Relaxed structures from a DFT study of Ta(C2H4)I4 adsorbed on Al-terminated Al3Ta(110)

They can include metastable forms and reference structures, such as a clean host or a free molecule. Learned potentials proposed many of the starting structures, and made any amorphous part.

A slab (Al66C2H4I4Ta19, net moment 0.6 μB), relaxed in rev-vdW-DF2 with the first 48 atoms held:
95
Lattice="10.8783 0 0 -2.7196 12.8247 0 0 0 27.5" pbc="T T F"
Al 1.36 2.138 6
Al 4.079 2.138 6
Al 6.799 2.138 6
Al 9.518 2.138 6
Al -1.36 6.412 6
Al 1.36 6.412 6
Al 4.079 6.412 6
Al 6.799 6.412 6
Al -1.36 10.687 6
Al 1.36 10.687 6
Al 4.079 10.687 6
Al 6.799 10.687 6
Al 0 0 7.36
Ta 2.72 0 7.36
Al 5.439 0 7.36
Ta 8.159 0 7.36
Ta 0 4.275 7.36
Al 2.72 4.275 7.36
Ta 5.439 4.275 7.36
Al 8.159 4.275 7.36
Al 0 8.55 7.36
Ta 2.72 8.55 7.36
Al 5.439 8.55 7.36
Ta 8.159 8.55 7.36
Al 1.36 2.138 8.72
Al 4.079 2.138 8.72
Al 6.799 2.138 8.72
Al 9.518 2.138 8.72
Al -1.36 6.412 8.72
Al 1.36 6.412 8.72
Al 4.079 6.412 8.72
Al 6.799 6.412 8.72
Al -1.36 10.687 8.72
Al 1.36 10.687 8.72
Al 4.079 10.687 8.72
Al 6.799 10.687 8.72
Ta 0 0 10.079
Al 2.72 0 10.079
Ta 5.439 0 10.079
Al 8.159 0 10.079
Al 0 4.275 10.079
Ta 2.72 4.275 10.079
Al 5.439 4.275 10.079
Ta 8.159 4.275 10.079
Ta 0 8.55 10.079
Al 2.72 8.55 10.079
Ta 5.439 8.55 10.079
Al 8.159 8.55 10.079
Al 1.363 2.132 11.404
Al 4.086 2.131 11.431
Al 9.515 2.147 11.417
Al 6.802 2.152 11.403
Al 1.367 6.412 11.383
Al 4.082 6.407 11.418
Al 6.801 6.404 11.413
Al -1.359 10.684 11.411
Al 1.354 10.685 11.411
Al 4.075 10.691 11.417
Al 6.799 10.688 11.415
Al -1.353 6.416 11.465
Ta 0.034 4.278 12.739
Ta 8.147 8.544 12.743
Ta 8.144 0.029 12.775
Ta 2.717 8.545 12.773
Ta -0.016 12.823 12.763
Ta 5.473 4.263 12.878
Al 5.414 0.001 12.979
Al 10.867 0.002 13.019
Al 2.733 4.267 12.967
Al 8.223 4.333 12.96
Al -0.016 8.531 13.012
Al 5.426 8.548 13.011
Al 1.345 2.147 14.024
Al 1.37 6.394 13.994
Al -1.379 10.676 14.04
Al 1.351 10.687 14.049
Al 4.02 2.117 14.146
Al 6.813 2.071 14.071
Al 9.565 2.164 14.118
Al 4.059 6.402 14.126
Al 6.828 6.494 14.129
Al 4.079 10.697 14.063
Al 6.791 10.682 14.053
Al -1.29 6.432 14.282
Ta 6.033 4.356 15.704
C 7.304 6.308 16.154
C 8.84 6.444 16.16
H 6.82 7.293 16.321
I 8.438 2.875 16.552
H 9.133 7.397 16.634
I 4.535 1.957 16.725
H 9.3 5.632 16.742
I 3.768 5.81 16.735
H 6.969 5.781 17.095
I 6.265 4.282 18.935

A slab (Al66C2H4I4Ta19), relaxed in rev-vdW-DF2 with the first 48 atoms held:
95
Lattice="10.8783 0 0 -2.7196 12.8247 0 0 0 27.5" pbc="T T F"
Al 1.36 2.138 6
Al 4.079 2.138 6
Al 6.799 2.138 6
Al 9.518 2.138 6
Al -1.36 6.412 6
Al 1.36 6.412 6
Al 4.079 6.412 6
Al 6.799 6.412 6
Al -1.36 10.687 6
Al 1.36 10.687 6
Al 4.079 10.687 6
Al 6.799 10.687 6
Al 0 0 7.36
Ta 2.72 0 7.36
Al 5.439 0 7.36
Ta 8.159 0 7.36
Ta 0 4.275 7.36
Al 2.72 4.275 7.36
Ta 5.439 4.275 7.36
Al 8.159 4.275 7.36
Al 0 8.55 7.36
Ta 2.72 8.55 7.36
Al 5.439 8.55 7.36
Ta 8.159 8.55 7.36
Al 1.36 2.138 8.72
Al 4.079 2.138 8.72
Al 6.799 2.138 8.72
Al 9.518 2.138 8.72
Al -1.36 6.412 8.72
Al 1.36 6.412 8.72
Al 4.079 6.412 8.72
Al 6.799 6.412 8.72
Al -1.36 10.687 8.72
Al 1.36 10.687 8.72
Al 4.079 10.687 8.72
Al 6.799 10.687 8.72
Ta 0 0 10.079
Al 2.72 0 10.079
Ta 5.439 0 10.079
Al 8.159 0 10.079
Al 0 4.275 10.079
Ta 2.72 4.275 10.079
Al 5.439 4.275 10.079
Ta 8.159 4.275 10.079
Ta 0 8.55 10.079
Al 2.72 8.55 10.079
Ta 5.439 8.55 10.079
Al 8.159 8.55 10.079
Al 1.36 2.144 11.433
Al 4.083 2.128 11.399
Al 6.804 2.13 11.399
Al 9.517 2.147 11.421
Al -1.354 6.412 11.433
Al 1.363 6.407 11.421
Al 4.076 6.416 11.426
Al 6.798 6.417 11.404
Al -1.361 10.684 11.417
Al 1.363 10.683 11.416
Al 4.082 10.688 11.417
Al 6.798 10.687 11.421
Ta 5.439 4.265 12.727
Ta 2.734 -0.001 12.774
Ta 8.165 0.029 12.787
Ta 2.722 8.517 12.778
Ta 8.149 8.537 12.784
Ta 0.025 4.31 12.931
Al 2.762 4.258 12.941
Al 8.135 4.255 12.895
Al 0.006 0.025 13.021
Al -0.017 8.515 12.957
Al 5.436 8.542 13.023
Al 2.73 12.807 13.013
Al 4.109 2.138 14.033
Al 6.761 6.389 14.028
Al 6.784 2.161 14.057
Al 9.487 2.172 14.128
Al 4.112 6.36 14.142
Al -1.358 10.685 14.06
Al 1.373 10.671 14.053
Al 4.084 10.68 14.06
Al 6.795 10.692 14.061
Al 1.406 2.103 14.151
Al 9.407 6.328 14.162
Al 1.427 6.502 14.15
H 0.823 7.82 15.708
H -1.484 7.462 15.813
Ta 0.239 4.64 15.853
C -0.899 6.627 16.262
C 0.555 6.891 16.252
I 8.492 3.351 16.533
I 3.164 4.895 16.49
I 1.035 1.844 16.75
H 9.498 6.403 17.219
H 1.087 6.896 17.208
I 0.156 4.718 18.823

A slab (Al66C2H4I4Ta19), relaxed in rev-vdW-DF2 with the first 48 atoms held:
95
Lattice="10.8783 0 0 -2.7196 12.8247 0 0 0 27.5" pbc="T T F"
Al 1.36 2.138 6
Al 4.079 2.138 6
Al 6.799 2.138 6
Al 9.518 2.138 6
Al -1.36 6.412 6
Al 1.36 6.412 6
Al 4.079 6.412 6
Al 6.799 6.412 6
Al -1.36 10.687 6
Al 1.36 10.687 6
Al 4.079 10.687 6
Al 6.799 10.687 6
Al 0 0 7.36
Ta 2.72 0 7.36
Al 5.439 0 7.36
Ta 8.159 0 7.36
Ta 0 4.275 7.36
Al 2.72 4.275 7.36
Ta 5.439 4.275 7.36
Al 8.159 4.275 7.36
Al 0 8.55 7.36
Ta 2.72 8.55 7.36
Al 5.439 8.55 7.36
Ta 8.159 8.55 7.36
Al 1.36 2.138 8.72
Al 4.079 2.138 8.72
Al 6.799 2.138 8.72
Al 9.518 2.138 8.72
Al -1.36 6.412 8.72
Al 1.36 6.412 8.72
Al 4.079 6.412 8.72
Al 6.799 6.412 8.72
Al -1.36 10.687 8.72
Al 1.36 10.687 8.72
Al 4.079 10.687 8.72
Al 6.799 10.687 8.72
Ta 0 0 10.079
Al 2.72 0 10.079
Ta 5.439 0 10.079
Al 8.159 0 10.079
Al 0 4.275 10.079
Ta 2.72 4.275 10.079
Al 5.439 4.275 10.079
Ta 8.159 4.275 10.079
Ta 0 8.55 10.079
Al 2.72 8.55 10.079
Ta 5.439 8.55 10.079
Al 8.159 8.55 10.079
Al 1.36 2.139 11.417
Al 4.08 2.138 11.416
Al 6.799 2.143 11.425
Al 9.519 2.143 11.426
Al 1.358 6.419 11.421
Al 4.084 6.413 11.418
Al 6.801 6.407 11.418
Al 9.514 6.412 11.42
Al -1.36 10.69 11.431
Al 1.36 10.69 11.43
Al 4.078 10.678 11.404
Al 6.8 10.678 11.402
Ta 5.44 12.822 12.722
Ta 5.444 4.244 12.787
Ta -0.005 4.257 12.794
Ta 2.724 8.567 12.793
Ta 8.154 8.571 12.789
Al 5.475 0.006 12.894
Al 10.843 0.007 12.897
Ta -0.001 12.82 12.919
Al 8.157 4.247 13.049
Al 2.72 4.269 12.952
Al 5.439 8.542 13.009
Al 0 8.612 13.001
Al 4.115 10.711 14.043
Al 6.765 10.713 14.044
Al 6.812 2.067 14.128
Al 9.504 2.069 14.125
Al 1.318 2.16 14.112
Al 4.119 2.158 14.113
Al -1.36 6.418 14.058
Al 1.359 6.411 14.064
Al 4.081 6.397 14.063
Al 6.798 6.406 14.056
Al -1.447 10.727 14.168
Al 1.449 10.728 14.169
H -1.16 9.544 15.828
H 1.171 9.546 15.827
Ta -0.001 12.602 15.823
C -0.736 10.462 16.291
C 0.746 10.464 16.289
I 5.581 0.394 16.51
I 10.734 0.363 16.512
I 2.705 2.759 16.496
H -1.254 10.609 17.243
H 1.266 10.615 17.24
I 0.007 12.648 18.792

A slab (Al66C2H4I4Ta19), relaxed in rev-vdW-DF2 with the first 48 atoms held:
95
Lattice="10.8783 0 0 -2.7196 12.8247 0 0 0 27.5" pbc="T T F"
Al 1.36 2.138 6
Al 4.079 2.138 6
Al 6.799 2.138 6
Al 9.518 2.138 6
Al -1.36 6.412 6
Al 1.36 6.412 6
Al 4.079 6.412 6
Al 6.799 6.412 6
Al -1.36 10.687 6
Al 1.36 10.687 6
Al 4.079 10.687 6
Al 6.799 10.687 6
Al 0 0 7.36
Ta 2.72 0 7.36
Al 5.439 0 7.36
Ta 8.159 0 7.36
Ta 0 4.275 7.36
Al 2.72 4.275 7.36
Ta 5.439 4.275 7.36
Al 8.159 4.275 7.36
Al 0 8.55 7.36
Ta 2.72 8.55 7.36
Al 5.439 8.55 7.36
Ta 8.159 8.55 7.36
Al 1.36 2.138 8.72
Al 4.079 2.138 8.72
Al 6.799 2.138 8.72
Al 9.518 2.138 8.72
Al -1.36 6.412 8.72
Al 1.36 6.412 8.72
Al 4.079 6.412 8.72
Al 6.799 6.412 8.72
Al -1.36 10.687 8.72
Al 1.36 10.687 8.72
Al 4.079 10.687 8.72
Al 6.799 10.687 8.72
Ta 0 0 10.079
Al 2.72 0 10.079
Ta 5.439 0 10.079
Al 8.159 0 10.079
Al 0 4.275 10.079
Ta 2.72 4.275 10.079
Al 5.439 4.275 10.079
Ta 8.159 4.275 10.079
Ta 0 8.55 10.079
Al 2.72 8.55 10.079
Ta 5.439 8.55 10.079
Al 8.159 8.55 10.079
Al 1.363 2.148 11.411
Al 4.079 2.14 11.403
Al 6.802 2.138 11.401
Al 9.52 2.146 11.432
Al 1.354 6.401 11.415
Al 4.08 6.413 11.428
Al 6.804 6.413 11.4
Al -1.365 10.685 11.416
Al 1.36 10.685 11.413
Al 4.081 10.688 11.413
Al 6.799 10.689 11.42
Al -1.354 6.408 11.467
Ta 2.726 8.546 12.748
Ta 2.719 0.008 12.773
Ta 8.149 0.016 12.794
Ta 0.013 4.264 12.783
Ta 5.443 4.272 12.762
Ta 8.15 8.541 12.786
Al 10.87 0.034 13.041
Al 2.732 4.293 12.956
Al 8.168 4.268 12.963
Al -0.014 8.529 12.984
Al 5.432 8.536 13.019
Al 2.713 12.81 12.999
Al 6.775 2.146 14.034
Al 6.802 6.395 14.017
Al 4.076 2.143 14.066
Al 1.346 2.158 14.097
Al 1.39 6.479 14.052
Al -1.353 10.695 14.058
Al 1.366 10.675 14.053
Al 4.074 10.679 14.052
Al 6.795 10.684 14.054
Al 9.488 2.187 14.16
Al 4.108 6.41 14.183
Al -1.333 6.319 14.274
H 9.102 7.64 15.873
Ta 0.444 5.244 16.305
H 0.543 8.118 16.281
C -1.21 6.849 16.406
I 2.083 2.606 16.625
I 9.16 3.221 16.663
I 3.251 6.172 16.775
C 0.108 7.321 16.9
H 8.977 6.399 17.134
H 0.208 7.537 17.967
I 0.512 4.912 19.094

A slab (Al66C2H4I4Ta19, net moment 0.7 μB), relaxed in rev-vdW-DF2 with the first 48 atoms held:
95
Lattice="10.8783 0 0 -2.7196 12.8247 0 0 0 27.5" pbc="T T F"
Al 1.36 2.138 6
Al 4.079 2.138 6
Al 6.799 2.138 6
Al 9.518 2.138 6
Al -1.36 6.412 6
Al 1.36 6.412 6
Al 4.079 6.412 6
Al 6.799 6.412 6
Al -1.36 10.687 6
Al 1.36 10.687 6
Al 4.079 10.687 6
Al 6.799 10.687 6
Al 0 0 7.36
Ta 2.72 0 7.36
Al 5.439 0 7.36
Ta 8.159 0 7.36
Ta 0 4.275 7.36
Al 2.72 4.275 7.36
Ta 5.439 4.275 7.36
Al 8.159 4.275 7.36
Al 0 8.55 7.36
Ta 2.72 8.55 7.36
Al 5.439 8.55 7.36
Ta 8.159 8.55 7.36
Al 1.36 2.138 8.72
Al 4.079 2.138 8.72
Al 6.799 2.138 8.72
Al 9.518 2.138 8.72
Al -1.36 6.412 8.72
Al 1.36 6.412 8.72
Al 4.079 6.412 8.72
Al 6.799 6.412 8.72
Al -1.36 10.687 8.72
Al 1.36 10.687 8.72
Al 4.079 10.687 8.72
Al 6.799 10.687 8.72
Ta 0 0 10.079
Al 2.72 0 10.079
Ta 5.439 0 10.079
Al 8.159 0 10.079
Al 0 4.275 10.079
Ta 2.72 4.275 10.079
Al 5.439 4.275 10.079
Ta 8.159 4.275 10.079
Ta 0 8.55 10.079
Al 2.72 8.55 10.079
Ta 5.439 8.55 10.079
Al 8.159 8.55 10.079
Al 4.079 2.138 11.445
Al 6.792 2.141 11.409
Al 9.521 2.135 11.389
Al -1.359 6.412 11.419
Al 1.358 6.409 11.416
Al 4.082 6.413 11.415
Al 6.8 6.418 11.419
Al -1.358 10.685 11.425
Al 1.37 10.689 11.395
Al 4.078 10.694 11.415
Al 6.796 10.688 11.413
Al 1.367 2.135 11.462
Ta 0.009 12.787 12.719
Ta 5.442 12.821 12.731
Ta 0.009 4.265 12.775
Ta 5.434 4.28 12.779
Ta 2.724 8.544 12.8
Ta 8.16 8.556 12.775
Al -2.707 12.803 12.895
Al 2.715 4.269 12.964
Al 8.156 4.276 12.974
Al -0.001 8.551 13.011
Al 5.443 8.571 12.996
Al 5.44 0.028 13.079
Al 9.549 2.159 14.015
Al 1.382 10.702 14.022
Al 4.027 2.137 14.147
Al 6.767 2.15 14.091
Al 1.35 6.4 14.059
Al 4.093 6.404 14.055
Al 6.81 6.419 14.056
Al 9.517 6.409 14.06
Al -1.374 10.679 14.136
Al 4.081 10.711 14.104
Al 6.847 10.704 14.102
Al 1.333 2.059 14.255
Ta 10.634 0.156 15.739
C 2.899 2.205 15.935
C 1.418 1.868 16.331
H 3.53 1.404 16.365
H 3.191 3.168 16.384
I 8.321 2.013 16.507
H 0.882 2.796 16.592
I 5.732 10.763 16.597
I -0.937 11.058 16.756
H 1.462 1.281 17.254
I 10.386 0.251 18.681

A slab (Al66C2H4I4Ta19, net moment 0.5 μB), relaxed in rev-vdW-DF2 with the first 48 atoms held:
95
Lattice="10.8783 0 0 -2.7196 12.8247 0 0 0 27.5" pbc="T T F"
Al 1.36 2.138 6
Al 4.079 2.138 6
Al 6.799 2.138 6
Al 9.518 2.138 6
Al -1.36 6.412 6
Al 1.36 6.412 6
Al 4.079 6.412 6
Al 6.799 6.412 6
Al -1.36 10.687 6
Al 1.36 10.687 6
Al 4.079 10.687 6
Al 6.799 10.687 6
Al 0 0 7.36
Ta 2.72 0 7.36
Al 5.439 0 7.36
Ta 8.159 0 7.36
Ta 0 4.275 7.36
Al 2.72 4.275 7.36
Ta 5.439 4.275 7.36
Al 8.159 4.275 7.36
Al 0 8.55 7.36
Ta 2.72 8.55 7.36
Al 5.439 8.55 7.36
Ta 8.159 8.55 7.36
Al 1.36 2.138 8.72
Al 4.079 2.138 8.72
Al 6.799 2.138 8.72
Al 9.518 2.138 8.72
Al -1.36 6.412 8.72
Al 1.36 6.412 8.72
Al 4.079 6.412 8.72
Al 6.799 6.412 8.72
Al -1.36 10.687 8.72
Al 1.36 10.687 8.72
Al 4.079 10.687 8.72
Al 6.799 10.687 8.72
Ta 0 0 10.079
Al 2.72 0 10.079
Ta 5.439 0 10.079
Al 8.159 0 10.079
Al 0 4.275 10.079
Ta 2.72 4.275 10.079
Al 5.439 4.275 10.079
Ta 8.159 4.275 10.079
Ta 0 8.55 10.079
Al 2.72 8.55 10.079
Ta 5.439 8.55 10.079
Al 8.159 8.55 10.079
Al 1.362 2.132 11.419
Al 4.081 2.129 11.412
Al 9.525 2.137 11.383
Al 1.355 6.415 11.417
Al 4.08 6.414 11.415
Al 6.799 6.409 11.411
Al 9.513 6.41 11.411
Al -1.353 10.68 11.429
Al 1.363 10.701 11.405
Al 4.075 10.697 11.419
Al 6.802 10.682 11.405
Al 6.806 2.14 11.465
Ta 8.193 0.004 12.738
Ta 5.427 4.269 12.743
Ta -0.003 4.27 12.775
Ta 8.143 8.547 12.762
Ta 2.704 8.578 12.777
Ta 0.034 12.811 12.874
Al 5.504 0.058 12.964
Al 2.706 4.273 13.012
Al 8.143 4.256 13.011
Al -0.027 8.552 12.972
Al 5.427 8.553 13.021
Al -2.707 12.818 12.964
Al 9.529 2.118 13.995
Al 6.779 6.401 14.04
Al 9.509 6.413 14.05
Al 6.785 10.699 14.025
Al 1.34 2.122 14.127
Al 4.108 2.216 14.127
Al 1.359 6.423 14.063
Al 4.071 6.408 14.054
Al 1.374 10.613 14.079
Al -1.421 10.67 14.142
Al 4.127 10.713 14.126
Al 6.869 2.158 14.283
Ta 3.342 0.064 15.694
C 4.585 2.034 16.154
C 6.119 2.192 16.161
H 4.084 3.007 16.338
H 6.398 3.161 16.61
I 3.054 11.453 16.561
I 1.046 1.477 16.724
I -0.831 10.456 16.705
H 6.591 1.401 16.761
H 4.261 1.486 17.088
I 0.834 12.817 18.927
